Relaxed surfaces of Sb3Ge6As (R3m)

Miller indices refer to the conventional cell with roughly a = 4.0 Å, c = 57.1 Å. A slab's termination, or an adsorbate's site, needn't be the most stable one. Unless it was free, the lattice is the bulk crystal's, which may come from another functional.

A (0001) slab (1 As, 6 Ge and 3 Sb atoms), relaxed in r2SCAN+rVV10 with the first 4 atoms held:
10
Lattice="4.0495 0 0 -2.0248 3.507 0 0 0 29.6059" pbc="T T F"
As 2.025 1.169 11.813
Sb 0 0 14.323
Ge 0 2.338 15.55
Ge 0 2.338 17.996
Sb 0 0 7.132
Ge 0 2.338 8.367
Ge 0 2.338 10.804
Ge 2.025 1.169 18.781
Ge 2.025 1.169 21.224
Sb 0 0 22.462

A (0001) slab (1 As, 6 Ge and 3 Sb atoms), relaxed in r2SCAN+rVV10 with the first 4 atoms held:
10
Lattice="4.0495 0 0 -2.0248 3.507 0 0 0 30.1911" pbc="T T F"
Ge 2.025 1.169 11.599
Ge 2.025 1.169 14.049
Sb 0 0 15.283
Sb 0 2.338 18.378
Sb 0 0 7.131
Ge 0 2.338 8.369
Ge 0 2.338 10.812
Ge 2.025 1.169 19.606
Ge 2.025 1.169 22.042
As 0 0 23.06
